Relaxed surfaces of Ni4Mg3O8 (R-3m)

Miller indices refer to the conventional cell with roughly a = 5.9 Å, c = 14.4 Å. A slab's termination, or an adsorbate's site, needn't be the most stable one. Unless it was free, the lattice is the bulk crystal's, which may come from another functional.

A (02-21) slab with H added as an adsorbate (1 H, 24 Mg, 32 Ni and 64 O atoms, net moment 3 μB), relaxed in r2SCAN+U with the first 35 atoms held:
121
Lattice="5.8924 0 0 0 19.4267 0 0 0 24.3682" pbc="T T F"
O 2.844 9.713 6.059
Mg 1.759 8.11 6.215
Mg 2.941 12.381 6.155
Mg 4.706 17.573 6.383
O 5.82 19.06 6.369
O 1.514 4.298 6.567
O 4.404 4.274 6.6
O 0.09 8.999 6.633
O 1.575 13.695 6.621
O 4.274 13.731 6.599
O 3.175 18.749 6.649
Ni 0.004 5.331 7.086
Ni 2.973 5.352 7.142
Ni 1.492 0.414 7.174
Ni 4.473 0.562 7.232
Ni 4.4 10.094 7.216
Ni 0 14.84 7.188
Ni 2.904 14.914 7.182
Ni 1.426 10.309 7.318
O 1.462 6.607 7.477
O 4.28 16.168 7.605
O 4.47 6.471 7.659
O 1.545 16.103 7.686
O 5.845 1.739 7.825
O 3.006 1.661 7.918
O 2.941 11.553 7.926
O 5.838 11.444 8.054
Mg 1.437 3.132 8.253
Mg 4.466 3.163 8.324
Mg 5.756 7.946 8.322
Mg 2.775 17.61 8.345
Mg 4.388 12.831 8.546
Mg 1.471 12.846 8.567
O 0.033 4.49 8.916
O 2.945 14.174 9.054
O 2.933 4.43 8.989
O 4.508 9.412 9.139
O 5.862 14.12 9.107
O 1.604 19.115 9.088
O 4.293 19.117 9.099
O 1.318 9.434 9.155
Ni 2.957 0.889 9.645
Ni 4.427 5.739 9.613
Ni 1.465 5.754 9.611
Ni 0.004 0.909 9.674
Ni 5.854 10.607 9.744
Ni 1.462 15.44 9.696
Ni 4.389 15.435 9.735
Ni 2.921 10.619 9.778
O 1.628 2.1 10.155
O 4.263 2.106 10.192
O 5.882 7.103 10.224
O 1.281 11.803 10.323
O 4.534 11.791 10.331
O 2.933 16.83 10.266
O 2.924 7.006 10.448
O 5.879 16.715 10.508
Mg 2.922 3.553 10.832
Mg 1.446 8.405 10.925
Mg 1.455 18.109 10.916
Mg 4.433 18.101 10.894
Mg 4.393 8.401 10.956
Mg 5.831 13.294 11.032
O 2.947 0.088 11.393
O 5.86 9.786 11.436
O 0.002 -0.001 11.549
O 1.593 4.999 11.542
O 4.249 4.999 11.551
O 2.923 9.687 11.656
O 1.313 14.732 11.67
O 4.451 14.658 11.674
Ni 1.449 1.378 12.111
Ni 4.44 1.371 12.119
Ni 2.919 6.186 12.139
Ni 5.876 6.18 12.107
Ni 1.459 11.078 12.25
Ni 2.931 15.889 12.163
Ni 5.876 15.95 12.234
Ni 4.393 11.058 12.255
O 2.937 2.684 12.747
O 1.567 7.37 12.741
O 4.273 7.353 12.722
O 5.888 2.623 12.8
O 2.947 12.312 12.94
O 5.861 12.389 12.865
O 4.476 17.283 12.857
O 1.545 17.362 12.866
Mg 4.417 3.949 13.304
Mg 1.455 3.965 13.316
Mg 2.784 8.877 13.549
Mg 1.493 13.664 13.525
Mg 4.356 13.672 13.536
Mg 0.03 18.62 13.517
O 2.906 5.342 13.835
Mg 2.958 18.587 13.756
O 5.888 5.217 13.991
O 0.069 15.179 13.976
O 1.431 0.59 14.074
O 4.469 0.559 14.079
O 2.882 15.086 14.055
O 1.499 10.354 14.209
O 4.381 10.236 14.366
Ni 0 1.777 14.621
Ni 4.385 6.513 14.574
Ni 1.538 16.29 14.637
Ni 2.944 1.891 14.66
Ni 1.462 6.721 14.679
Ni 0.004 11.485 14.711
Ni 4.386 16.307 14.705
Ni 2.927 11.501 14.772
O 1.33 2.97 15.231
O 4.556 2.966 15.226
O 3.04 7.826 15.232
O 1.437 12.56 15.257
O 4.435 12.551 15.268
O 2.855 17.338 15.321
O 0.116 17.426 15.253
Mg 4.695 8.754 15.63
Mg 5.889 4.292 15.697
O 5.808 7.196 15.764
H 0.309 17.828 16.104

A (02-21) slab with H added as an adsorbate (1 H, 24 Mg, 32 Ni and 64 O atoms, net moment 3.3 μB), relaxed in r2SCAN+U with the first 35 atoms held:
121
Lattice="5.8924 0 0 0 19.4267 0 0 0 24.3682" pbc="T T F"
O 2.844 9.713 6.059
Mg 1.759 8.11 6.215
Mg 2.941 12.381 6.155
Mg 4.706 17.573 6.383
O 5.82 19.06 6.369
O 1.514 4.298 6.567
O 4.404 4.274 6.6
O 0.09 8.999 6.633
O 1.575 13.695 6.621
O 4.274 13.731 6.599
O 3.175 18.749 6.649
Ni 0.004 5.331 7.086
Ni 2.973 5.352 7.142
Ni 1.492 0.414 7.174
Ni 4.473 0.562 7.232
Ni 4.4 10.094 7.216
Ni 0 14.84 7.188
Ni 2.904 14.914 7.182
Ni 1.426 10.309 7.318
O 1.462 6.607 7.477
O 4.28 16.168 7.605
O 4.47 6.471 7.659
O 1.545 16.103 7.686
O 5.845 1.739 7.825
O 3.006 1.661 7.918
O 2.941 11.553 7.926
O 5.838 11.444 8.054
Mg 1.437 3.132 8.253
Mg 4.466 3.163 8.324
Mg 5.756 7.946 8.322
Mg 2.775 17.61 8.345
Mg 4.388 12.831 8.546
Mg 1.471 12.846 8.567
O 0.033 4.49 8.916
O 2.945 14.174 9.054
O 2.933 4.429 8.989
O 4.512 9.416 9.139
O 5.863 14.122 9.109
O 1.596 19.108 9.083
O 4.287 19.108 9.095
O 1.318 9.437 9.154
Ni 2.949 0.881 9.642
Ni 4.426 5.736 9.614
Ni 1.464 5.751 9.613
Ni 5.889 0.906 9.675
Ni 5.857 10.61 9.744
Ni 1.459 15.448 9.694
Ni 4.396 15.46 9.701
Ni 2.925 10.617 9.78
O 1.623 2.093 10.15
O 4.255 2.097 10.189
O 5.881 7.104 10.22
O 1.289 11.806 10.322
O 4.538 11.8 10.334
O 2.926 16.817 10.267
O 2.924 7.005 10.442
O 5.875 16.714 10.496
Mg 2.917 3.548 10.835
Mg 1.448 8.4 10.923
Mg 1.44 18.112 10.912
Mg 4.419 18.108 10.894
Mg 4.395 8.395 10.955
Mg 5.857 13.265 11.039
O 2.93 0.071 11.391
O 5.866 9.786 11.43
O 1.591 4.999 11.541
O 5.88 19.415 11.547
O 4.246 4.997 11.55
O 2.928 9.684 11.647
O 1.284 14.745 11.675
O 4.569 14.755 11.672
Ni 1.436 1.371 12.111
Ni 4.427 1.368 12.118
Ni 2.917 6.184 12.135
Ni 5.873 6.175 12.11
Ni 2.929 15.879 12.197
Ni 5.875 15.946 12.236
Ni 1.472 11.076 12.252
Ni 4.4 11.05 12.262
O 2.925 2.684 12.739
O 1.565 7.368 12.735
O 4.27 7.351 12.719
O 5.878 2.623 12.791
O 1.383 17.215 12.805
O 4.479 17.216 12.802
O 2.962 12.312 12.937
O 5.87 12.381 12.871
Mg 4.411 3.944 13.308
Mg 1.446 3.96 13.317
Mg 2.791 8.858 13.54
Mg 5.875 18.601 13.549
Mg 1.505 13.669 13.582
Mg 4.377 13.664 13.621
O 2.901 5.345 13.831
O 5.88 15.121 13.938
Mg 2.929 18.626 13.885
O 1.422 0.562 14.045
O 4.438 0.562 14.049
O 5.885 5.214 13.999
O 2.935 15.013 14.024
O 1.511 10.336 14.189
O 4.387 10.214 14.342
Ni 5.878 1.772 14.61
Ni 4.385 6.509 14.574
Ni 2.93 1.898 14.658
Ni 1.456 6.716 14.676
Ni 0.016 11.449 14.712
Ni 1.514 16.29 14.72
Ni 4.35 16.294 14.718
Ni 2.936 11.473 14.769
O 1.332 2.966 15.23
O 4.532 2.973 15.224
O 3.036 7.818 15.232
O 1.445 12.519 15.274
O 4.45 12.491 15.304
O 5.879 17.483 15.262
O 2.931 17.396 15.35
Mg 4.682 8.753 15.636
Mg 5.884 4.266 15.704
O 5.806 7.21 15.755
H 5.877 17.875 16.137

A (02-21) slab (24 Mg, 32 Ni and 64 O atoms, net moment 4 μB), relaxed in r2SCAN+U with the first 35 atoms held:
120
Lattice="5.8924 0 0 0 19.4267 0 0 0 24.3682" pbc="T T F"
O 2.844 9.713 6.059
Mg 1.759 8.11 6.215
Mg 2.941 12.381 6.155
Mg 4.706 17.573 6.383
O 5.82 19.06 6.369
O 1.514 4.298 6.567
O 4.404 4.274 6.6
O 0.09 8.999 6.633
O 1.575 13.695 6.621
O 4.274 13.731 6.599
O 3.175 18.749 6.649
Ni 0.004 5.331 7.086
Ni 2.973 5.352 7.142
Ni 1.492 0.414 7.174
Ni 4.473 0.562 7.232
Ni 4.4 10.094 7.216
Ni 0 14.84 7.188
Ni 2.904 14.914 7.182
Ni 1.426 10.309 7.318
O 1.462 6.607 7.477
O 4.28 16.168 7.605
O 4.47 6.471 7.659
O 1.545 16.103 7.686
O 5.845 1.739 7.825
O 3.006 1.661 7.918
O 2.941 11.553 7.926
O 5.838 11.444 8.054
Mg 1.437 3.132 8.253
Mg 4.466 3.163 8.324
Mg 5.756 7.946 8.322
Mg 2.775 17.61 8.345
Mg 4.388 12.831 8.546
Mg 1.471 12.846 8.567
O 0.033 4.49 8.916
O 2.945 14.174 9.054
O 2.932 4.432 8.991
O 4.511 9.415 9.142
O 5.86 14.119 9.107
O 1.59 19.115 9.078
O 4.279 19.115 9.098
O 1.321 9.432 9.153
Ni 2.94 0.889 9.642
Ni 4.426 5.736 9.617
Ni 1.463 5.751 9.616
Ni 5.881 0.91 9.674
Ni 5.859 10.608 9.744
Ni 1.461 15.43 9.714
Ni 4.389 15.458 9.694
Ni 2.929 10.619 9.777
O 1.613 2.103 10.15
O 4.249 2.103 10.193
O 5.88 7.103 10.225
O 1.292 11.796 10.319
O 4.544 11.802 10.337
O 2.918 16.826 10.257
O 2.923 7.006 10.448
O 5.86 16.718 10.478
Mg 2.91 3.55 10.838
Mg 1.449 8.401 10.922
Mg 1.414 18.115 10.888
Mg 4.402 18.111 10.9
Mg 4.396 8.397 10.957
Mg 5.885 13.295 11.027
O 2.908 0.085 11.388
O 5.871 9.789 11.435
O 1.586 5.001 11.549
O 5.863 19.422 11.545
O 4.241 4.999 11.56
O 2.931 9.691 11.656
O 1.403 14.644 11.657
O 4.554 14.752 11.698
Ni 1.416 1.374 12.11
Ni 4.416 1.371 12.119
Ni 2.914 6.186 12.143
Ni 5.871 6.176 12.118
Ni 1.479 11.084 12.245
Ni 2.92 15.901 12.15
Ni 5.881 15.963 12.214
Ni 4.412 11.059 12.256
O 2.913 2.683 12.748
O 1.565 7.372 12.74
O 4.269 7.353 12.723
O 5.866 2.624 12.802
O 1.375 17.244 12.797
O 4.301 17.359 12.849
O 2.984 12.328 12.936
O 5.878 12.401 12.865
Mg 4.398 3.944 13.319
Mg 1.439 3.96 13.324
Mg 2.784 8.872 13.546
Mg 1.531 13.661 13.485
Mg 4.386 13.668 13.572
Mg 5.831 18.584 13.574
Mg 2.905 18.607 13.732
O 2.897 5.348 13.845
O 1.393 0.55 14.048
O 5.878 5.211 14.019
O 5.844 15.2 13.987
O 4.427 0.575 14.067
O 2.911 15.14 14.072
O 1.522 10.372 14.198
O 4.399 10.249 14.363
Ni 5.862 1.757 14.616
Ni 4.385 6.523 14.581
Ni 4.361 16.316 14.65
Ni 2.915 1.874 14.663
Ni 1.456 6.726 14.684
Ni 0.026 11.493 14.711
Ni 1.43 16.292 14.663
Ni 2.948 11.511 14.77
O 1.309 2.937 15.226
O 4.532 2.95 15.225
O 3.037 7.837 15.232
O 1.459 12.585 15.232
O 5.851 17.333 15.217
O 4.455 12.549 15.282
O 2.88 17.318 15.268
Mg 4.68 8.774 15.641
Mg 5.877 4.246 15.714
O 5.809 7.238 15.748
